Relaxed surfaces of KPb4B3N6 (Im-3m)

Miller indices refer to the conventional cell with roughly a = 7.8 Å. A slab's termination, or an adsorbate's site, needn't be the most stable one. Unless it was free, the lattice is the bulk crystal's, which may come from another functional.

A (321) slab (15 B, 5 K, 30 N and 20 Pb atoms), relaxed in r2SCAN with the first 28 atoms held:
70
Lattice="6.7138 0 0 -2.2379 16.7473 0 0 0 26.6694" pbc="T T F"
N 5.942 0.763 11.28
N 3.704 4.393 11.924
B 0 7.177 11.959
Pb 3.357 7.177 11.959
N 3.009 9.962 11.995
Pb -1.119 15.551 11.959
K 2.238 15.551 11.959
N 0.771 13.591 12.638
N -0.771 8.002 12.674
Pb 1.119 4.187 12.995
B 4.476 4.187 12.995
B 0 12.56 12.995
Pb 3.357 12.56 12.995
N 3.009 0.371 13.317
N -0.771 11.529 13.352
B 2.238 1.196 14.031
Pb 5.595 1.196 14.031
Pb 1.119 9.57 14.031
K 4.476 9.57 14.031
N 3.704 15.159 13.996
N 5.247 3.981 14.067
N 1.466 2.021 14.746
N 3.009 7.61 14.71
B 2.238 6.579 15.067
Pb 5.595 6.579 15.067
Pb 1.119 14.953 15.067
B 4.476 14.953 15.067
N 3.009 11.138 15.389
K -0.182 10.918 7.83
Pb 3.215 10.599 8.097
N -1.274 16.347 8.15
N 4.77 9.07 8.653
Pb 3.375 16.453 8.796
B 4.073 7.979 8.99
Pb 1.117 7.629 9.098
B -0.41 16.16 9.111
N 4.473 11.995 9.348
N 3.312 6.957 9.411
K 2.303 4.417 9.502
B 3.853 13.158 9.556
N 1.596 9.852 9.708
N 3.134 14.268 9.8
Pb 0.917 13.587 10.065
N 0.454 15.93 10.15
Pb 5.582 4.827 10.265
N 0.327 3.175 10.914
B 2.298 9.932 10.865
B -0.21 1.959 11.049
N 0.643 6.323 11.106
Pb -1.324 10.24 11.066
Pb 3.396 1.494 11.222
N 1.337 5.691 15.528
B 2.071 12.019 15.764
N -0.307 9.677 15.921
Pb 3.759 3.58 15.984
N -1.297 14.843 16.013
N 1.102 12.871 16.104
N 5.048 1.601 16.276
Pb -0.972 11.991 16.261
B 4.213 0.645 16.714
K 0.359 3.328 16.758
B 0.371 9.053 16.88
N 5.157 5.175 16.978
N 1.145 16.404 17.025
Pb 3.332 8.888 17.333
Pb -1.02 16.584 17.332
B 4.346 5.976 17.676
N 1.147 8.428 17.764
Pb 1.283 6.22 18.035
N 3.486 6.81 18.247

A (111) slab (15 B, 5 K, 30 N and 20 Pb atoms), relaxed in r2SCAN with the first 24 atoms held:
70
Lattice="10.9637 0 0 5.4818 9.4948 0 0 0 26.7497" pbc="T T F"
N 1.796 1.037 11.908
N 9.168 1.037 11.908
N 5.482 7.421 11.908
Pb 5.482 3.165 12.256
Pb 10.964 3.165 12.256
Pb 8.223 7.912 12.256
Pb 13.705 7.912 12.256
N 9.168 5.293 12.603
N 12.76 5.293 12.603
N 10.964 8.404 12.603
K 0 0 13.375
B 5.482 0 13.375
B 2.741 4.747 13.375
B 8.223 4.747 13.375
N 5.482 1.091 14.146
N 3.686 4.202 14.146
N 7.278 4.202 14.146
Pb 2.741 1.582 14.494
Pb 8.223 1.582 14.494
Pb 5.482 6.33 14.494
Pb 10.964 6.33 14.494
N 10.964 2.074 14.841
N 7.278 8.458 14.841
N 14.649 8.458 14.841
Pb 8.627 1.297 8.004
Pb 5.437 6.823 8.004
N 10.624 1.951 8.43
N 7.002 8.225 8.43
N 14.844 8.57 8.505
K 5.313 3.067 8.693
B 11.111 2.989 9.112
B 8.144 8.128 9.112
B 13.837 7.989 9.202
N 11.599 3.898 9.948
N 12.893 7.444 9.947
N 9.175 8.096 9.948
Pb 0.243 0.14 10.012
N 7.611 2.455 10.221
Pb 8.163 4.713 10.178
N 5.931 5.364 10.221
Pb 13.606 4.814 10.326
Pb 10.972 9.377 10.326
N 3.918 2.262 10.803
K 10.82 6.247 10.831
B 8.368 1.74 11.094
B 5.691 6.377 11.094
B 2.862 1.653 11.363
B 11.204 3.227 15.473
B 8.397 8.09 15.473
K 5.451 3.147 15.6
B 13.696 7.908 15.588
N 11.489 4.42 16.042
N 9.573 7.739 16.042
N 12.727 7.348 16.365
Pb 13.652 4.796 16.508
Pb 10.98 9.425 16.508
Pb 8.071 4.66 16.572
Pb 0.199 0.115 17.026
N 7.403 2.613 17.326
N 5.964 5.105 17.326
N 3.967 2.29 17.429
B 8.166 1.582 17.763
B 5.453 6.28 17.763
B 2.851 1.646 17.913
N 8.895 0.554 18.126
K 10.756 6.21 18.063
N 4.927 7.426 18.126
N 1.771 1.023 18.303
Pb 13.854 7.998 18.654
Pb 5.577 3.22 18.757

A (110) slab (6 B, 2 K, 12 N and 8 Pb atoms), relaxed in r2SCAN with the first 12 atoms held:
28
Lattice="6.7138 0 0 -2.2379 6.3299 0 0 0 24.7276" pbc="T T F"
Pb 1.119 1.582 10.521
B 4.476 1.582 10.521
B 0 4.747 10.521
Pb 3.357 4.747 10.521
N 3.704 2.128 11.466
N 0.771 4.202 11.466
B 0 0 13.262
Pb 3.357 0 13.262
N 0.771 1.091 13.262
Pb -1.119 3.165 13.262
K 2.238 3.165 13.262
N 3.704 5.239 13.262
K 0 0 7.283
Pb 3.357 0 8.107
N 1.463 2.069 8.137
Pb -1.119 3.165 8.107
B 2.238 3.165 8.094
N 3.013 4.261 8.137
N 5.115 1.131 9.394
N -0.639 5.199 9.394
N 4.032 1.896 14.663
N 0.444 4.434 14.663
B 4.756 1.384 15.652
B -0.28 4.946 15.652
Pb 1.002 1.417 16.199
Pb 3.474 4.913 16.199
N 5.553 0.821 16.56
N -1.077 5.509 16.56

A (310) slab (15 B, 5 K, 30 N and 20 Pb atoms), relaxed in r2SCAN with the first 36 atoms held:
70
Lattice="7.7525 0 0 -3.8762 12.2577 0 0 0 30.3112" pbc="T T F"
N 0 6.551 12.641
B 0 2.452 12.683
N 1.336 2.452 12.683
K 3.876 2.452 12.683
N 6.416 2.452 12.683
Pb -1.938 8.58 12.683
Pb 1.938 8.58 12.683
N 3.876 10.609 12.725
N 3.876 4.861 13.486
Pb 1.938 0 13.909
Pb 5.814 0 13.909
B 0 6.129 13.909
B 3.876 6.129 13.909
N 3.876 7.397 14.331
N 3.876 1.648 15.093
Pb 1.938 3.677 15.135
Pb 5.814 3.677 15.135
N -1.336 9.806 15.135
B 0 9.806 15.135
N 1.336 9.806 15.135
K 3.876 9.806 15.135
N 0 5.706 15.177
N 3.876 12.216 15.938
B 0 1.226 16.36
B 3.876 1.226 16.36
Pb -1.938 7.355 16.36
Pb 1.938 7.355 16.36
N 0 2.493 16.783
N 3.876 9.003 17.544
N 3.876 0.803 17.628
K 0 4.903 17.586
N 2.54 4.903 17.586
B 3.876 4.903 17.586
N 5.213 4.903 17.586
Pb -1.938 11.032 17.586
Pb 1.938 11.032 17.586
K 0 0.821 7.073
N 2.53 0.075 8.093
B 3.876 0.088 8.061
N 5.222 0.075 8.093
Pb -1.996 10.39 9.022
Pb 1.996 10.39 9.022
N 0 2.398 9.186
K 0 7.532 9.45
B 0 3.717 9.469
N 0 4.986 9.838
Pb 1.78 1.393 10.256
Pb 5.973 1.393 10.256
N 0 10.176 10.293
N 3.876 11.769 10.284
N 2.536 7.375 10.717
B 3.876 7.378 10.664
N 5.216 7.375 10.717
B 0 11.046 11.345
Pb 1.793 5.214 11.438
Pb 5.96 5.214 11.438
B 3.876 11.16 11.518
N 0 11.892 12.358
N 0 9.852 18.206
Pb 1.883 2.535 18.582
Pb 5.869 2.535 18.582
B 0 8.599 18.62
B 3.876 8.423 18.771
N 0 7.29 18.964
N 0 3.034 19.811
N 3.876 7.78 19.935
Pb -1.878 6.335 20.127
Pb 1.878 6.335 20.127
B 0 4.084 20.656
N 0 5.256 21.274
